Relaxed point defects in MgB7 (Imma)

Each is one defect in a periodic cell, named by the atoms that it adds and removes. Nearby atoms may have rearranged, and its site needn't be the most stable one. Unless it was free, the lattice is the bulk crystal's, which may come from another functional.

Ni in place of one B atom (B111Mg16Ni, charge -3), loosely relaxed in r2SCAN:
128
Lattice="-5.9572 0 -8.1004 -5.9572 0 8.1004 0 10.4365 0" pbc="T T T"
B -5.964 6.95 -7.899
B -5.969 8.694 -7.91
B -6.889 5.876 -6.777
B -5.031 5.878 -6.781
B -6.895 9.769 -6.792
B -5.033 9.761 -6.805
B -5.965 0.849 -6.697
B -5.958 4.35 -6.683
Mg -7.448 2.6 -6.06
Mg -5.937 7.866 -5.143
B -5.945 1.438 -5.016
B -5.952 3.745 -4.993
B -4.394 0.788 -4.487
B -7.461 0.807 -4.386
B -7.465 4.394 -4.402
B -4.437 4.393 -4.415
B -2.91 1.708 -3.957
B -2.954 3.465 -3.88
B -8.938 1.725 -3.832
B -8.938 3.475 -3.831
B -7.461 6.024 -3.683
B -4.446 6.024 -3.687
B -7.468 9.624 -3.682
B -4.42 9.629 -3.722
B -5.952 6.681 -3.116
B -5.948 8.999 -3.12
Mg -5.697 2.556 -3
B -3.785 0.704 -2.85
B -9.887 0.643 -2.736
B -8.055 0.658 -2.695
B -3.907 4.547 -2.721
B -2.052 4.539 -2.73
B -9.867 4.554 -2.72
B -8.011 4.551 -2.714
B -2.955 9.573 -2.678
B -8.932 6.08 -2.618
B -2.984 6.073 -2.624
B -8.946 9.563 -2.627
Mg -1.502 7.825 -2.033
Mg -7.425 7.852 -2.019
Mg -4.49 7.876 -2.001
Ni -4.994 0.911 -1.464
B -5.957 6.092 -1.414
B -5.978 9.599 -1.423
B -6.95 0.684 -1.31
B -6.884 4.57 -1.298
B -5.04 4.568 -1.305
Mg -8.557 2.528 -1.081
Mg -3.245 2.491 -1.064
B -2.973 8.989 -0.971
B -8.941 6.711 -0.934
B -2.981 6.685 -0.943
B -8.951 8.945 -0.938
B -10.448 6.033 -0.362
B -4.497 6.041 -0.359
B -1.476 6.029 -0.362
B -7.43 6.052 -0.355
B -10.458 9.608 -0.379
B -7.434 9.619 -0.371
B -4.486 9.647 -0.368
B -1.475 9.618 -0.38
B -6.037 1.777 -0.098
B -6 3.507 -0.131
B -5.965 6.975 0.217
B -5.945 8.703 0.184
B -10.454 0.808 0.343
B -1.482 0.813 0.348
B -7.457 0.8 0.366
B -4.489 0.816 0.423
B -10.447 4.397 0.355
B -7.435 4.448 0.392
B -4.5 4.415 0.376
B -1.474 4.393 0.36
B -8.955 1.453 0.924
B -8.94 3.742 0.932
B -2.982 3.744 0.946
B -2.969 1.453 0.996
Mg -3.172 7.931 1.038
Mg -8.784 7.89 1.09
B -6.888 5.925 1.339
B -5.03 5.9 1.336
B -6.873 9.752 1.305
B -5.008 9.763 1.32
B -5.948 0.85 1.445
B -5.969 4.393 1.451
Mg -10.42 2.592 2.017
Mg -7.418 2.586 1.969
Mg -4.488 2.59 1.993
B -8.907 0.833 2.565
B -8.928 4.352 2.618
B -2.98 4.352 2.63
B -2.966 0.867 2.658
B -9.865 5.876 2.725
B -8.014 5.889 2.733
B -3.9 5.885 2.737
B -2.047 5.877 2.732
B -9.845 9.742 2.683
B -7.987 9.733 2.69
B -3.903 9.766 2.738
B -2.053 9.773 2.732
Mg -5.977 7.914 2.921
B -5.946 1.465 3.116
B -5.957 3.731 3.123
B -7.428 0.783 3.633
B -4.449 0.81 3.694
B -7.462 4.403 3.683
B -4.447 4.398 3.695
B -8.936 6.943 3.841
B -8.924 8.681 3.813
B -2.974 6.95 3.851
B -2.972 8.694 3.853
B -7.468 6.026 4.412
B -4.446 6.031 4.413
B -7.447 9.592 4.368
B -4.445 9.603 4.407
B -5.958 6.704 4.976
B -5.953 8.934 4.975
Mg -6.011 2.55 5.165
B -7.964 0.636 5.292
Mg -4.47 7.819 6.073
B -5.962 6.076 6.676
B -5.966 9.566 6.661
B -6.889 0.655 6.751
B -5.036 0.65 6.766
B -6.887 4.548 6.774
B -5.03 4.552 6.773
B -5.962 1.727 7.878
B -5.958 3.476 7.889

Ni in place of one B atom (B111Mg16Ni, charge -2, atomic moments summing to 0.8 μB), loosely relaxed in r2SCAN:
128
Lattice="-5.9572 0 -8.1004 -5.9572 0 8.1004 0 10.4365 0" pbc="T T T"
B -5.961 6.95 -7.898
B -5.963 8.693 -7.897
B -6.888 5.877 -6.78
B -5.03 5.88 -6.78
B -6.89 9.77 -6.783
B -5.031 9.766 -6.781
B -5.96 0.854 -6.68
B -5.958 4.353 -6.683
Mg -5.94 7.886 -5.116
B -5.942 1.468 -4.989
B -5.954 3.741 -4.996
B -7.466 0.816 -4.393
B -4.388 0.826 -4.444
B -7.467 4.394 -4.41
B -4.438 4.394 -4.416
B -2.945 3.476 -3.878
B -8.945 1.728 -3.842
B -8.941 3.474 -3.839
B -7.464 6.024 -3.689
B -4.442 6.023 -3.688
B -7.474 9.637 -3.679
B -4.41 9.672 -3.666
B -5.95 6.66 -3.113
B -5.952 9.048 -3.081
Mg -5.874 2.665 -2.956
B -3.698 0.731 -2.822
B -9.89 0.645 -2.739
B -8.065 0.656 -2.704
B -9.866 4.549 -2.724
B -8.01 4.547 -2.721
B -3.902 4.545 -2.727
B -2.046 4.545 -2.732
B -2.929 9.58 -2.653
B -8.933 6.075 -2.621
B -2.98 6.073 -2.623
B -8.952 9.56 -2.626
Mg -7.437 7.839 -2.04
Mg -1.489 7.821 -2.023
Mg -4.48 7.863 -2.021
Ni -5.067 0.828 -1.569
B -5.958 6.089 -1.414
B -6.013 9.55 -1.374
B -7.007 0.679 -1.286
B -6.887 4.565 -1.304
B -5.039 4.569 -1.309
Mg -8.784 2.516 -1.09
Mg -3.315 2.512 -1.086
B -2.972 8.972 -0.954
B -8.938 6.707 -0.937
B -2.979 6.689 -0.945
B -8.954 8.932 -0.933
B -10.445 6.031 -0.362
B -7.431 6.044 -0.36
B -4.495 6.042 -0.361
B -1.472 6.027 -0.365
B -10.452 9.604 -0.362
B -7.458 9.604 -0.35
B -4.496 9.607 -0.357
B -1.47 9.617 -0.37
B -6.041 1.766 -0.149
B -5.997 3.501 -0.146
B -5.969 6.962 0.22
B -5.958 8.686 0.214
B -1.476 0.811 0.348
B -10.449 0.806 0.359
B -7.469 0.799 0.378
B -4.498 0.8 0.367
B -10.447 4.397 0.357
B -7.435 4.431 0.381
B -4.5 4.412 0.371
B -1.473 4.394 0.356
B -8.953 1.458 0.945
B -8.938 3.74 0.933
B -2.983 3.741 0.933
B -2.975 1.454 0.956
Mg -8.837 7.867 1.096
Mg -3.11 7.894 1.058
B -6.89 5.908 1.332
B -5.031 5.895 1.332
B -6.888 9.751 1.316
B -5.016 9.756 1.318
B -5.957 0.859 1.415
B -5.967 4.384 1.443
Mg -10.419 2.602 2.026
Mg -7.422 2.596 1.982
Mg -4.484 2.592 1.987
Mg -1.488 2.598 2.018
B -8.908 0.844 2.586
B -2.976 0.861 2.638
B -2.981 4.348 2.623
B -8.928 4.357 2.616
B -9.863 5.879 2.724
B -8.012 5.893 2.73
B -3.902 5.881 2.733
B -2.049 5.875 2.725
B -7.99 9.745 2.711
B -9.856 9.767 2.724
B -3.908 9.766 2.734
B -2.05 9.775 2.733
Mg -5.986 7.887 2.926
B -5.939 1.463 3.098
B -5.954 3.733 3.117
B -7.415 0.786 3.633
B -4.451 0.809 3.685
B -7.458 4.411 3.68
B -4.448 4.396 3.691
B -2.974 6.948 3.847
B -8.936 6.951 3.846
B -8.924 8.694 3.838
B -2.971 8.694 3.851
B -8.841 1.73 4.155
B -7.465 6.033 4.41
B -4.446 6.028 4.411
B -7.435 9.591 4.378
B -4.447 9.603 4.407
B -5.955 6.701 4.976
B -5.946 8.931 4.979
Mg -6.067 2.565 5.152
B -7.92 0.646 5.305
Mg -4.471 7.814 6.076
B -5.958 6.075 6.675
B -5.955 9.562 6.672
B -5.026 0.649 6.779
B -6.866 0.655 6.761
B -6.883 4.548 6.772
B -5.027 4.549 6.774
B -5.956 1.727 7.888
B -5.957 3.475 7.891

Ni in place of one B atom (B111Mg16Ni, atomic moments summing to 0.7 μB), loosely relaxed in r2SCAN:
128
Lattice="-5.9572 0 -8.1004 -5.9572 0 8.1004 0 10.4365 0" pbc="T T T"
B -5.957 6.951 -7.917
B -5.957 8.685 -7.904
B -5.957 0.761 -6.788
B -6.893 5.89 -6.791
B -5.021 5.89 -6.791
B -5.957 4.362 -6.657
Mg -7.379 2.549 -5.947
Mg -4.535 2.549 -5.947
Mg -5.957 7.573 -5.19
Ni -5.957 0.01 -4.966
B -5.957 3.851 -4.979
B -7.655 0.781 -4.39
B -4.259 0.781 -4.39
B -7.455 4.435 -4.412
B -4.459 4.435 -4.412
B -8.982 1.766 -3.835
B -2.932 1.766 -3.835
B -8.942 3.51 -3.844
B -2.972 3.51 -3.844
B -7.478 6.056 -3.687
B -4.436 6.056 -3.687
B -7.532 9.623 -3.675
B -4.382 9.623 -3.675
Mg -5.957 2.234 -3.375
B -5.957 8.98 -3.151
B -5.957 6.71 -3.112
B -9.901 0.687 -2.711
B -8.064 0.678 -2.702
B -3.85 0.678 -2.702
B -2.013 0.687 -2.711
B -9.868 4.572 -2.729
B -8.009 4.574 -2.727
B -3.905 4.574 -2.727
B -2.046 4.572 -2.728
B -8.936 6.098 -2.625
B -2.978 6.098 -2.625
B -8.968 9.576 -2.607
B -2.946 9.577 -2.607
Mg -7.446 7.838 -2.02
Mg -4.468 7.838 -2.02
B -5.957 6.094 -1.419
B -5.957 9.608 -1.446
B -6.89 0.688 -1.331
B -5.024 0.688 -1.331
B -6.889 4.57 -1.324
B -5.025 4.57 -1.324
Mg -8.821 2.707 -1.1
Mg -3.092 2.707 -1.1
B -8.936 6.701 -0.941
B -2.978 6.701 -0.941
B -8.939 8.961 -0.936
B -2.975 8.961 -0.937
B -10.443 6.036 -0.36
B -7.427 6.044 -0.359
B -4.487 6.044 -0.359
B -1.471 6.036 -0.36
B -10.439 9.613 -0.369
B -7.431 9.643 -0.372
B -4.483 9.643 -0.372
B -1.476 9.613 -0.369
B -5.957 1.76 -0.21
B -5.957 3.5 -0.208
B -5.957 6.972 0.202
B -5.957 8.72 0.186
B -10.422 0.822 0.356
B -7.43 0.84 0.355
B -4.484 0.84 0.355
B -1.492 0.822 0.356
B -10.452 4.397 0.374
B -7.433 4.414 0.369
B -4.481 4.415 0.369
B -1.462 4.397 0.374
B -8.941 1.522 0.942
B -2.973 1.522 0.942
B -8.964 3.718 0.96
B -2.951 3.718 0.96
Mg -8.915 7.796 1.093
Mg -2.999 7.796 1.093
B -6.884 5.899 1.325
B -5.03 5.899 1.325
B -10.945 9.734 1.308
B -0.97 9.734 1.308
B -6.872 9.79 1.306
B -5.042 9.79 1.306
B -5.957 0.886 1.415
B -5.957 4.372 1.422
Mg -7.44 2.638 2.024
Mg -4.474 2.637 2.024
B -8.875 0.872 2.617
B -3.039 0.872 2.617
B -8.948 4.366 2.628
B -2.966 4.366 2.628
B -9.85 5.908 2.727
B -8.007 5.897 2.727
B -3.907 5.897 2.727
B -2.064 5.908 2.727
B -9.791 9.767 2.72
B -7.955 9.774 2.727
B -3.959 9.774 2.727
B -2.123 9.767 2.72
Mg -5.957 7.829 2.965
B -5.957 1.5 3.108
B -5.957 3.761 3.115
B -7.432 0.833 3.692
B -4.482 0.833 3.692
B -7.465 4.42 3.691
B -4.449 4.42 3.691
B -8.913 6.971 3.853
B -3.001 6.971 3.853
B -8.897 8.702 3.853
B -3.017 8.702 3.853
B -7.46 6.047 4.411
B -4.454 6.046 4.411
B -7.446 9.635 4.421
B -4.468 9.635 4.421
B -5.957 6.697 4.987
B -5.957 8.971 5.005
Mg -5.957 2.653 5.152
Mg -7.437 7.82 6.083
Mg -4.477 7.82 6.083
B -5.957 6.076 6.673
B -5.957 9.579 6.69
B -6.881 0.674 6.792
B -5.033 0.674 6.792
B -6.888 4.554 6.781
B -5.026 4.554 6.781
B -5.957 1.752 7.917
B -5.957 3.488 7.903

Ni in place of one B atom (B111Mg16Ni, charge +2, atomic moments summing to 0.6 μB), loosely relaxed in r2SCAN:
128
Lattice="-5.9572 0 -8.1004 -5.9572 0 8.1004 0 10.4365 0" pbc="T T T"
B -5.957 6.943 -7.906
B -5.957 8.683 -7.898
B -5.957 0.792 -6.816
B -6.895 5.87 -6.791
B -5.019 5.87 -6.791
B -6.909 9.753 -6.796
B -5.005 9.753 -6.796
B -5.957 4.344 -6.704
Mg -7.399 2.56 -5.977
Mg -4.515 2.56 -5.977
Mg -5.957 7.591 -5.198
Ni -5.957 0.161 -4.957
B -5.957 3.922 -4.991
B -7.663 0.767 -4.362
B -4.251 0.767 -4.362
B -7.49 4.417 -4.401
B -4.424 4.417 -4.401
B -8.973 1.769 -3.837
B -2.941 1.769 -3.837
B -8.947 3.5 -3.846
B -2.967 3.5 -3.846
B -7.475 6.044 -3.688
B -4.439 6.044 -3.688
B -7.516 9.62 -3.676
B -4.398 9.62 -3.676
B -5.957 8.991 -3.152
B -5.957 6.691 -3.116
Mg -5.957 2.687 -2.941
B -9.888 0.681 -2.717
B -8.051 0.683 -2.69
B -3.863 0.683 -2.69
B -2.026 0.681 -2.717
B -9.867 4.564 -2.73
B -8.013 4.565 -2.723
B -3.901 4.565 -2.723
B -2.047 4.564 -2.73
B -8.938 6.091 -2.623
B -2.976 6.091 -2.623
B -8.964 9.57 -2.611
B -2.95 9.57 -2.611
Mg -7.442 7.834 -2.02
Mg -4.473 7.834 -2.02
B -5.957 6.09 -1.419
B -5.957 9.603 -1.444
B -6.889 0.68 -1.326
B -5.025 0.68 -1.326
B -6.889 4.563 -1.319
B -5.025 4.563 -1.319
Mg -8.948 2.681 -1.089
Mg -2.966 2.681 -1.089
B -8.936 6.695 -0.944
B -2.978 6.695 -0.943
B -8.939 8.958 -0.939
B -2.975 8.958 -0.939
B -10.442 6.029 -0.367
B -7.429 6.037 -0.363
B -4.485 6.037 -0.363
B -1.472 6.029 -0.367
B -10.436 9.613 -0.371
B -7.432 9.636 -0.371
B -4.482 9.636 -0.371
B -1.478 9.613 -0.371
B -5.957 1.751 -0.209
B -5.957 3.491 -0.202
B -5.957 6.964 0.198
B -5.957 8.712 0.185
B -10.42 0.826 0.347
B -1.494 0.826 0.347
B -7.431 0.831 0.356
B -4.483 0.831 0.356
B -10.443 4.391 0.364
B -7.434 4.405 0.366
B -4.48 4.405 0.366
B -1.471 4.391 0.364
B -8.939 1.515 0.939
B -2.975 1.515 0.939
B -8.955 3.714 0.956
B -2.958 3.714 0.956
Mg -8.852 7.793 1.082
Mg -3.063 7.793 1.082
B -6.886 5.89 1.32
B -5.028 5.89 1.32
B -6.876 9.783 1.305
B -5.038 9.783 1.305
B -5.957 0.874 1.418
B -5.957 4.366 1.423
Mg -7.427 2.628 2.011
Mg -4.487 2.628 2.011
B -8.89 0.882 2.608
B -3.024 0.882 2.608
B -8.938 4.355 2.619
B -2.976 4.355 2.619
B -9.855 5.887 2.722
B -8.006 5.887 2.726
B -3.908 5.887 2.726
B -2.059 5.887 2.722
B -9.813 9.77 2.715
B -7.975 9.772 2.719
B -3.939 9.772 2.719
B -2.101 9.77 2.715
Mg -5.957 7.807 2.964
B -5.957 1.49 3.107
B -5.957 3.758 3.114
B -7.441 0.829 3.684
B -4.473 0.829 3.684
B -7.463 4.412 3.685
B -4.452 4.412 3.685
B -8.925 6.959 3.845
B -2.989 6.959 3.845
B -8.916 8.694 3.844
B -2.998 8.694 3.844
B -7.463 6.038 4.41
B -4.451 6.038 4.41
B -7.462 9.632 4.409
B -4.452 9.632 4.408
B -5.957 6.692 4.986
B -5.957 8.975 4.992
Mg -5.957 2.644 5.135
Mg -7.435 7.818 6.084
Mg -4.479 7.818 6.084
B -5.957 6.073 6.673
B -5.957 9.577 6.687
B -6.882 0.673 6.779
B -5.033 0.673 6.778
B -6.889 4.551 6.776
B -5.025 4.551 6.776
B -5.957 1.754 7.893
B -5.957 3.483 7.891

Co in place of one B atom (B111CoMg16), loosely relaxed in r2SCAN:
128
Lattice="-5.9572 0 -8.1004 -5.9572 0 8.1004 0 10.4365 0" pbc="T T T"
B -5.957 6.957 -7.917
B -5.957 8.693 -7.917
B -5.957 0.789 -6.793
B -6.892 5.895 -6.788
B -5.022 5.895 -6.788
B -6.905 9.756 -6.802
B -5.009 9.756 -6.802
B -5.957 4.365 -6.652
Mg -7.36 2.538 -5.959
Mg -4.554 2.538 -5.959
Mg -5.957 7.609 -5.181
Co -5.957 0.05 -4.974
B -5.957 3.849 -4.976
B -7.636 0.748 -4.373
B -4.278 0.748 -4.373
B -7.453 4.436 -4.411
B -4.461 4.436 -4.411
B -8.956 1.767 -3.843
B -2.958 1.767 -3.843
B -8.933 3.509 -3.845
B -2.98 3.509 -3.845
B -7.477 6.058 -3.687
B -4.437 6.058 -3.687
B -7.522 9.608 -3.671
B -4.392 9.608 -3.671
Mg -5.957 2.282 -3.308
B -5.957 6.709 -3.11
B -5.957 8.981 -3.146
B -9.885 0.687 -2.716
B -8.058 0.675 -2.693
B -3.856 0.675 -2.693
B -2.029 0.687 -2.716
B -9.865 4.568 -2.728
B -8.007 4.573 -2.726
B -3.907 4.573 -2.726
B -2.049 4.568 -2.728
B -8.935 6.096 -2.624
B -2.979 6.096 -2.624
B -8.966 9.568 -2.609
B -2.948 9.568 -2.609
Mg -7.443 7.835 -2.015
Mg -4.471 7.835 -2.015
B -5.957 6.088 -1.419
B -5.957 9.603 -1.44
B -6.887 0.679 -1.326
B -5.027 0.679 -1.326
B -6.888 4.563 -1.324
B -5.026 4.563 -1.324
Mg -8.877 2.704 -1.093
Mg -3.037 2.704 -1.092
B -8.937 6.7 -0.941
B -2.977 6.7 -0.941
B -8.94 8.958 -0.937
B -2.974 8.958 -0.938
B -10.444 6.037 -0.359
B -7.427 6.04 -0.359
B -4.487 6.04 -0.359
B -1.47 6.037 -0.359
B -10.435 9.618 -0.37
B -7.432 9.639 -0.368
B -4.482 9.639 -0.368
B -1.479 9.618 -0.37
B -5.957 1.756 -0.208
B -5.957 3.496 -0.207
B -5.957 6.967 0.203
B -5.957 8.716 0.19
B -10.426 0.831 0.34
B -1.488 0.831 0.34
B -7.432 0.838 0.357
B -4.482 0.838 0.357
B -10.454 4.401 0.376
B -7.435 4.409 0.368
B -4.479 4.409 0.368
B -1.46 4.401 0.376
B -8.945 1.52 0.941
B -2.969 1.52 0.941
B -8.966 3.718 0.964
B -2.948 3.718 0.964
Mg -8.933 7.799 1.092
Mg -2.981 7.799 1.092
B -6.885 5.894 1.324
B -5.029 5.894 1.324
B -6.875 9.789 1.308
B -5.039 9.789 1.308
B -5.957 0.882 1.417
B -5.957 4.367 1.422
Mg -7.44 2.635 2.021
Mg -4.473 2.635 2.021
B -8.891 0.882 2.616
B -3.023 0.882 2.616
B -8.951 4.365 2.627
B -2.963 4.365 2.627
B -9.85 5.91 2.727
B -8.007 5.894 2.727
B -3.907 5.894 2.727
B -2.064 5.91 2.727
B -9.811 9.766 2.72
B -7.974 9.773 2.722
B -3.94 9.773 2.722
B -2.103 9.766 2.72
Mg -5.957 7.812 2.963
B -5.957 1.501 3.109
B -5.957 3.759 3.115
B -7.444 0.835 3.685
B -4.47 0.835 3.684
B -7.467 4.415 3.692
B -4.447 4.415 3.692
B -8.912 6.968 3.854
B -3.002 6.968 3.854
B -8.902 8.698 3.853
B -3.012 8.698 3.853
B -7.46 6.042 4.411
B -4.453 6.041 4.411
B -7.456 9.639 4.414
B -4.457 9.639 4.414
B -5.957 6.691 4.987
B -5.957 8.982 4.992
Mg -5.957 2.654 5.153
Mg -7.433 7.823 6.081
Mg -4.481 7.823 6.081
B -5.957 6.079 6.674
B -5.957 9.586 6.679
B -6.883 0.682 6.779
B -5.031 0.682 6.779
B -6.887 4.557 6.782
B -5.027 4.557 6.782
B -5.957 1.757 7.904
B -5.957 3.493 7.9

Co in place of one B atom (B111CoMg16, charge +2), loosely relaxed in r2SCAN:
128
Lattice="-5.9572 0 -8.1004 -5.9572 0 8.1004 0 10.4365 0" pbc="T T T"
B -5.957 6.938 -7.884
B -5.957 8.688 -7.873
B -5.957 0.844 -6.839
B -6.899 5.851 -6.785
B -5.015 5.851 -6.785
B -6.899 9.791 -6.783
B -5.015 9.791 -6.783
B -5.957 4.321 -6.744
Mg -7.406 2.538 -5.99
Mg -4.508 2.538 -5.989
Mg -5.957 7.703 -5.19
Co -5.957 0.382 -4.969
B -5.957 4.053 -5.027
B -7.51 4.397 -4.394
B -4.404 4.397 -4.393
B -7.67 0.81 -4.348
B -4.244 0.81 -4.348
B -8.998 1.763 -3.825
B -2.916 1.763 -3.825
B -8.956 3.49 -3.841
B -2.957 3.49 -3.84
B -7.469 6.029 -3.684
B -4.445 6.029 -3.684
B -7.51 9.648 -3.675
B -4.404 9.648 -3.675
B -5.957 6.674 -3.122
B -5.957 9.036 -3.147
Mg -5.957 2.473 -2.966
B -9.904 0.667 -2.718
B -8.073 0.683 -2.68
B -3.841 0.683 -2.68
B -2.01 0.667 -2.718
B -9.866 4.564 -2.728
B -8.014 4.557 -2.712
B -3.9 4.557 -2.712
B -2.048 4.564 -2.728
B -8.939 6.086 -2.621
B -2.975 6.086 -2.62
B -8.963 9.568 -2.611
B -2.951 9.568 -2.611
Mg -10.434 7.818 -2.012
Mg -7.437 7.84 -2.032
Mg -4.477 7.84 -2.032
Mg -1.48 7.818 -2.011
B -5.957 6.084 -1.417
B -5.957 9.605 -1.438
B -6.895 0.677 -1.316
B -5.019 0.677 -1.316
B -6.887 4.553 -1.319
B -5.027 4.553 -1.319
Mg -8.924 2.657 -1.09
Mg -2.99 2.658 -1.09
B -8.932 6.698 -0.939
B -2.981 6.697 -0.938
B -8.936 8.955 -0.937
B -2.978 8.955 -0.937
B -10.44 6.024 -0.369
B -7.428 6.034 -0.362
B -4.486 6.034 -0.362
B -1.474 6.024 -0.369
B -10.436 9.613 -0.362
B -7.431 9.633 -0.369
B -4.483 9.633 -0.369
B -1.478 9.613 -0.362
B -5.957 1.747 -0.202
B -5.957 3.487 -0.201
B -5.957 6.96 0.199
B -5.957 8.709 0.186
B -10.417 0.833 0.322
B -1.497 0.834 0.322
B -7.429 0.827 0.362
B -4.485 0.827 0.362
B -10.434 4.382 0.352
B -7.433 4.401 0.367
B -4.481 4.401 0.367
B -1.48 4.382 0.351
B -8.933 1.514 0.937
B -2.981 1.514 0.937
B -8.952 3.704 0.954
B -2.962 3.705 0.953
Mg -8.837 7.825 1.086
Mg -3.077 7.825 1.086
B -6.886 5.886 1.321
B -5.028 5.886 1.321
B -6.877 9.779 1.307
B -5.037 9.779 1.307
B -5.957 0.868 1.423
B -5.957 4.362 1.425
Mg -7.422 2.622 2.01
Mg -4.492 2.622 2.01
B -8.876 0.887 2.615
B -3.038 0.887 2.615
B -8.929 4.346 2.615
B -2.985 4.346 2.615
B -9.856 5.868 2.72
B -8.004 5.882 2.727
B -3.91 5.882 2.727
B -2.058 5.868 2.72
B -9.83 9.802 2.724
B -7.984 9.77 2.72
B -3.93 9.77 2.72
B -2.084 9.802 2.724
Mg -5.957 7.818 2.955
B -5.957 1.477 3.108
B -5.957 3.753 3.121
B -7.434 0.819 3.682
B -4.48 0.819 3.682
B -7.46 4.411 3.685
B -4.454 4.411 3.684
B -8.939 6.954 3.839
B -2.975 6.954 3.839
B -8.935 8.697 3.84
B -2.979 8.697 3.84
B -7.465 6.038 4.412
B -4.449 6.038 4.412
B -7.462 9.62 4.407
B -4.452 9.62 4.407
B -5.957 6.694 4.985
B -5.957 8.955 4.991
Mg -5.957 2.605 5.139
B -5.957 6.075 6.68
B -5.957 9.563 6.694
B -6.879 0.658 6.766
B -5.035 0.658 6.766
B -6.891 4.552 6.771
B -5.023 4.552 6.771
B -5.957 1.75 7.861
B -5.957 3.476 7.869

Co in place of one B atom (B111CoMg16, charge +4), loosely relaxed in r2SCAN:
128
Lattice="-5.9572 0 -8.1004 -5.9572 0 8.1004 0 10.4365 0" pbc="T T T"
B -5.957 6.935 -7.891
B -5.957 8.681 -7.888
B -5.957 0.821 -6.837
B -5.957 4.325 -6.75
B -6.904 5.854 -6.791
B -5.01 5.854 -6.791
Mg -7.419 2.566 -5.999
Mg -4.495 2.566 -5.998
Mg -5.957 7.628 -5.219
Co -5.957 0.103 -4.995
B -5.957 4.079 -5.033
B -7.639 0.792 -4.357
B -4.275 0.792 -4.357
B -7.511 4.405 -4.397
B -4.403 4.405 -4.397
B -8.972 1.769 -3.84
B -2.942 1.769 -3.84
B -8.949 3.495 -3.848
B -2.965 3.495 -3.848
B -7.469 6.036 -3.684
B -4.445 6.037 -3.684
B -7.511 9.628 -3.652
B -4.403 9.628 -3.652
B -5.957 9.005 -3.163
B -5.957 6.688 -3.128
Mg -5.957 2.652 -2.823
B -9.887 0.685 -2.717
B -8.051 0.69 -2.686
B -3.863 0.69 -2.686
B -2.026 0.685 -2.717
B -9.865 4.564 -2.729
B -8.012 4.564 -2.715
B -3.902 4.565 -2.715
B -2.049 4.565 -2.729
B -8.94 6.09 -2.622
B -2.974 6.091 -2.622
B -8.966 9.587 -2.608
B -2.948 9.587 -2.608
Mg -7.434 7.834 -2.02
Mg -4.48 7.834 -2.02
B -5.957 6.093 -1.409
B -5.957 9.614 -1.444
B -6.894 0.683 -1.318
B -5.02 0.683 -1.318
B -6.89 4.568 -1.318
B -5.024 4.568 -1.318
Mg -8.946 2.662 -1.087
Mg -2.968 2.662 -1.087
B -8.936 6.722 -0.926
B -2.978 6.722 -0.926
B -8.936 8.937 -0.917
B -2.978 8.937 -0.917
B -10.44 6.025 -0.377
B -7.431 6.043 -0.364
B -4.483 6.043 -0.364
B -1.474 6.025 -0.377
B -10.445 9.615 -0.391
B -7.427 9.632 -0.382
B -4.487 9.632 -0.382
B -1.469 9.615 -0.391
B -5.957 1.751 -0.202
B -5.957 3.493 -0.203
B -5.957 6.965 0.2
B -5.957 8.707 0.187
B -10.42 0.835 0.334
B -1.494 0.835 0.334
B -10.432 4.382 0.348
B -1.481 4.382 0.348
B -7.43 0.829 0.359
B -4.484 0.83 0.359
B -7.433 4.406 0.365
B -4.481 4.407 0.365
B -8.934 1.503 0.941
B -2.98 1.503 0.941
B -8.946 3.714 0.95
B -2.967 3.714 0.95
Mg -8.822 7.785 1.128
Mg -3.092 7.785 1.128
B -6.89 5.889 1.319
B -5.024 5.889 1.319
B -10.94 9.747 1.311
B -0.974 9.747 1.311
B -6.886 9.769 1.307
B -5.028 9.769 1.307
B -5.957 0.868 1.419
B -5.957 4.367 1.416
Mg -7.419 2.625 2.008
Mg -4.495 2.625 2.008
B -8.89 0.889 2.622
B -3.024 0.889 2.622
B -8.925 4.353 2.613
B -2.989 4.353 2.613
B -9.855 5.876 2.719
B -8 5.888 2.731
B -3.914 5.888 2.731
B -2.059 5.876 2.719
B -9.831 9.775 2.72
B -7.976 9.767 2.727
B -3.938 9.767 2.727
B -2.082 9.775 2.72
Mg -5.957 7.768 2.906
B -5.957 1.469 3.106
B -5.957 3.77 3.113
B -7.443 0.834 3.689
B -4.471 0.835 3.689
B -7.46 4.414 3.686
B -4.454 4.414 3.686
B -8.935 6.958 3.841
B -2.98 6.958 3.841
B -8.926 8.696 3.843
B -2.988 8.696 3.843
B -7.466 6.041 4.417
B -4.448 6.041 4.417
B -7.468 9.628 4.425
B -4.446 9.628 4.425
B -5.957 6.717 4.975
B -5.957 8.943 4.96
Mg -5.957 2.635 5.129
Mg -7.438 7.815 6.081
Mg -4.476 7.815 6.081
B -5.957 6.069 6.675
B -5.957 9.583 6.689
B -6.886 0.679 6.767
B -5.029 0.679 6.767
B -6.893 4.549 6.768
B -5.021 4.549 6.768
B -5.957 1.753 7.879
B -5.957 3.478 7.872
